Relaxed crystal structures

Mg3B2 (R-3m), relaxed in r2SCAN+rVV10:
{"group": "R-3m", "cell": {"a": 3.137, "c": 25.446}, "sites": [["Mg", "3a", 0, 0, 0], ["Mg", "6c", 0, 0, 0.4355], ["B", "6c", 0, 0, 0.1661]]}

Li2MgB2 (R-3m), relaxed in r2SCAN+rVV10:
{"group": "R-3m", "cell": {"a": 3.022, "c": 25.579}, "sites": [["Mg", "3a", 0, 0, 0], ["Li", "6c", 0, 0, 0.4426], ["B", "6c", 0, 0, 0.1666]]}

Mg2AgB2 (R-3m), relaxed in r2SCAN+rVV10:
{"group": "R-3m", "cell": {"a": 3.083, "c": 23.863}, "sites": [["Ag", "3a", 0, 0, 0], ["Mg", "6c", 0, 0, 0.4296], ["B", "6c", 0, 0, 0.166]]}

Re2B3 (R-3m), relaxed in r2SCAN+rVV10:
{"group": "R-3m", "cell": {"a": 2.93, "c": 19.352}, "sites": [["B", "3a", 0, 0, 0], ["Re", "6c", 0, 0, 0.2622], ["B", "6c", 0, 0, 0.1494]]}

GeAs4 (R-3m), relaxed in r2SCAN+rVV10:
{"group": "R-3m", "cell": {"a": 3.798, "c": 23.306}, "sites": [["Ge", "3a", 0, 0, 0], ["As", "6c", 0, 0, 0.3977], ["As", "6c", 0, 0, 0.1989]]}

Li2GaB2 (R-3m), relaxed in r2SCAN+rVV10:
{"group": "R-3m", "cell": {"a": 2.959, "c": 24.058}, "sites": [["Ga", "3a", 0, 0, 0], ["Li", "6c", 0, 0, 0.4368], ["B", "6c", 0, 0, 0.1665]]}

Mg2InB2 (R-3m), relaxed in r2SCAN+rVV10:
{"group": "R-3m", "cell": {"a": 3.174, "c": 24.678}, "sites": [["In", "3a", 0, 0, 0], ["Mg", "6c", 0, 0, 0.434], ["B", "6c", 0, 0, 0.1663]]}

Mg2CdB2 (R-3m), relaxed in r2SCAN+rVV10:
{"group": "R-3m", "cell": {"a": 3.13, "c": 24.728}, "sites": [["Cd", "3a", 0, 0, 0], ["Mg", "6c", 0, 0, 0.4336], ["B", "6c", 0, 0, 0.166]]}

W2B3 (R-3m), relaxed in r2SCAN+rVV10:
{"group": "R-3m", "cell": {"a": 3.015, "c": 19.307}, "sites": [["B", "3a", 0, 0, 0], ["W", "6c", 0, 0, 0.2663], ["B", "6c", 0, 0, 0.1518]]}

ZnGa4 (R-3m), relaxed in r2SCAN+rVV10:
{"group": "R-3m", "cell": {"a": 2.882, "c": 35.097}, "sites": [["Zn", "3a", 0, 0, 0], ["Ga", "6c", 0, 0, 0.3968], ["Ga", "6c", 0, 0, 0.2013]]}

Li2AlB2 (R-3m), relaxed in r2SCAN+rVV10:
{"group": "R-3m", "cell": {"a": 2.943, "c": 24.664}, "sites": [["Al", "3a", 0, 0, 0], ["Li", "6c", 0, 0, 0.438], ["B", "6c", 0, 0, 0.1665]]}
